Relaxed structures: Fm-3m Al(111) on C2/c SrGeO3(10-1)

14 cells of Al(111) on 1 of SrGeO3(10-1), with [2-31] along [010]; the film is strained by +4.4% and −2.9% in the plane and −0.2% along its normal. The learned potential PET-MAD placed the film on the substrate, for up to three pairs of terminations. DFT then relaxed up to 6 Å on each side of the interface, with the rest of the substrate held and the rest of the film rigid, and the same atoms of each slab alone.

The slab of C2/c SrGeO3(10-1) alone (24 Ge, 72 O and 24 Sr atoms), relaxed in r2SCAN+rVV10:
120
Lattice="7.2284 0 0 0 13.4565 0 0 0 33.6" pbc="T T F"
O 2.701 3.587 6.866
O 0.887 10.297 6.868
Sr 1.647 1.735 8.012
Sr 1.971 8.466 8.015
Ge 3.21 4.61 8.106
Ge 0.399 11.334 8.106
O 4.993 4.684 8.394
O 5.847 11.419 8.403
O 2.81 6.244 8.508
O 0.81 12.968 8.496
O 6.716 2.321 8.634
O 4.133 9.049 8.629
Ge 6.03 3.668 9.429
Ge 4.813 10.395 9.431
Sr 5.494 0.265 9.557
O 2.51 3.733 9.575
Sr 5.349 6.991 9.553
O 1.106 10.461 9.572
O 2.961 1.074 10.174
O 0.655 7.802 10.174
O 6.78 4.888 10.383
O 4.06 11.611 10.386
O 5.05 2.774 10.662
O 5.793 9.5 10.664
Ge 3.271 2.663 10.782
Ge 0.344 9.392 10.781
Sr 1.723 5.704 11.047
Sr 1.89 12.432 11.046
O 4.278 6.532 11.62
O 6.565 13.261 11.619
O 2.931 3.456 12.263
O 0.683 10.186 12.261
Sr 5.456 4.34 12.766
Sr 5.387 11.068 12.766
Ge 6.877 0.681 13.061
Ge 3.966 7.41 13.061
O 1.442 0.591 13.212
O 2.172 7.319 13.212
O 0.438 5.17 13.403
O 3.176 11.898 13.403
O 6.527 2.285 13.554
O 4.316 9.014 13.554
Sr 1.807 3.048 14.365
Ge 1.121 6.412 14.365
O 4.713 6.412 14.365
Sr 1.807 9.776 14.365
Ge 2.493 13.14 14.365
O 6.129 13.14 14.365
O 4.316 3.811 15.177
O 6.527 10.539 15.177
O 3.176 0.926 15.328
O 0.438 7.654 15.328
O 2.172 5.506 15.518
O 1.442 12.234 15.518
Ge 3.966 5.415 15.67
Ge 6.877 12.143 15.67
Sr 5.387 1.756 15.965
Sr 5.456 8.484 15.965
O 0.677 2.599 16.503
O 2.937 9.327 16.503
O 4.291 6.315 17.101
O 6.552 13.043 17.101
Sr 1.841 0.43 17.639
Sr 1.773 7.158 17.639
Ge 0.352 3.499 17.934
Ge 3.263 10.227 17.934
O 5.786 3.408 18.085
O 5.057 10.136 18.085
O 4.052 1.26 18.276
O 6.79 7.988 18.276
O 0.702 5.103 18.427
O 2.913 11.831 18.427
O 1.099 2.502 19.238
Ge 4.736 2.502 19.238
Sr 5.421 5.866 19.238
O 2.515 9.23 19.238
Ge 6.107 9.23 19.238
Sr 5.421 12.594 19.238
O 2.913 6.628 20.05
O 0.702 13.357 20.05
O 4.052 3.744 20.201
O 6.79 10.472 20.201
O 5.786 1.595 20.391
O 5.057 8.323 20.391
Ge 0.352 1.504 20.543
Ge 3.263 8.233 20.543
Sr 1.841 4.574 20.838
Sr 1.773 11.302 20.838
O 6.544 5.455 21.34
O 4.299 12.182 21.339
O 0.662 2.394 21.98
O 2.953 9.123 21.98
Sr 5.336 3.213 22.554
Sr 5.508 9.941 22.554
Ge 6.884 6.256 22.819
Ge 3.96 12.984 22.819
O 1.435 6.151 22.936
O 2.18 12.88 22.936
O 3.156 4.028 23.199
O 0.459 10.757 23.197
O 4.273 1.117 23.43
O 6.572 7.846 23.431
O 6.131 5.184 24.029
O 4.713 11.911 24.028
Sr 1.711 1.93 24.051
Sr 1.905 8.659 24.05
Ge 2.422 5.253 24.163
Ge 1.193 11.981 24.162
O 3.123 6.594 24.959
O 0.492 13.321 24.96
O 6.446 2.663 25.074
O 4.399 9.392 25.076
O 1.381 4.255 25.206
O 2.234 10.982 25.203
Ge 6.826 4.299 25.495
Ge 4.017 11.028 25.494
Sr 5.567 0.457 25.604
Sr 5.277 7.185 25.606
O 6.299 5.297 26.748
O 4.541 12.029 26.747

The strained slab of Fm-3m Al(111) alone (84 Al atoms), relaxed in r2SCAN+rVV10:
84
Lattice="7.2284 0 0 0 13.4565 0 0 0 25.6" pbc="T T F"
Al 4.58 0.557 7.104
Al 1.999 1.518 7.104
Al 6.646 2.479 7.104
Al 4.064 3.441 7.104
Al 1.483 4.402 7.104
Al 6.13 5.363 7.104
Al 3.548 6.324 7.104
Al 0.966 7.285 7.104
Al 5.613 8.246 7.104
Al 3.031 9.208 7.104
Al 0.45 10.169 7.104
Al 5.097 11.13 7.104
Al 2.515 12.091 7.104
Al 7.162 13.053 7.104
Al 6.181 0.895 9.389
Al 3.599 1.856 9.389
Al 1.018 2.817 9.389
Al 5.665 3.778 9.389
Al 3.083 4.74 9.389
Al 0.501 5.701 9.389
Al 5.148 6.662 9.389
Al 2.567 7.623 9.389
Al 7.213 8.584 9.389
Al 4.632 9.546 9.389
Al 2.05 10.507 9.389
Al 6.697 11.468 9.389
Al 4.116 12.429 9.389
Al 1.534 13.39 9.389
Al 3.116 0.281 11.654
Al 0.534 1.242 11.654
Al 5.181 2.203 11.654
Al 2.6 3.164 11.654
Al 0.018 4.125 11.654
Al 4.665 5.087 11.654
Al 2.083 6.048 11.654
Al 6.73 7.009 11.654
Al 4.149 7.97 11.654
Al 1.567 8.931 11.654
Al 6.214 9.893 11.654
Al 3.632 10.854 11.654
Al 1.051 11.815 11.654
Al 5.697 12.776 11.654
Al 4.665 0.601 13.945
Al 2.083 1.562 13.945
Al 6.73 2.523 13.945
Al 4.149 3.485 13.945
Al 1.567 4.446 13.945
Al 6.214 5.407 13.945
Al 3.632 6.368 13.945
Al 1.051 7.329 13.945
Al 5.697 8.29 13.945
Al 3.116 9.252 13.945
Al 0.534 10.213 13.945
Al 5.181 11.174 13.945
Al 2.6 12.135 13.945
Al 0.018 13.096 13.945
Al 6.256 0.944 16.226
Al 3.674 1.905 16.226
Al 1.093 2.866 16.226
Al 5.739 3.827 16.226
Al 3.158 4.788 16.226
Al 0.576 5.75 16.226
Al 5.223 6.711 16.226
Al 2.642 7.672 16.226
Al 0.06 8.633 16.226
Al 4.707 9.594 16.226
Al 2.125 10.556 16.226
Al 6.772 11.517 16.226
Al 4.19 12.478 16.226
Al 1.609 13.439 16.226
Al 3.178 0.319 18.535
Al 0.596 1.28 18.535
Al 5.243 2.241 18.535
Al 2.661 3.203 18.535
Al 0.08 4.164 18.535
Al 4.727 5.125 18.535
Al 2.145 6.086 18.535
Al 6.792 7.047 18.535
Al 4.21 8.009 18.535
Al 1.629 8.97 18.535
Al 6.276 9.931 18.535
Al 3.694 10.892 18.535
Al 1.112 11.853 18.535
Al 5.759 12.814 18.535
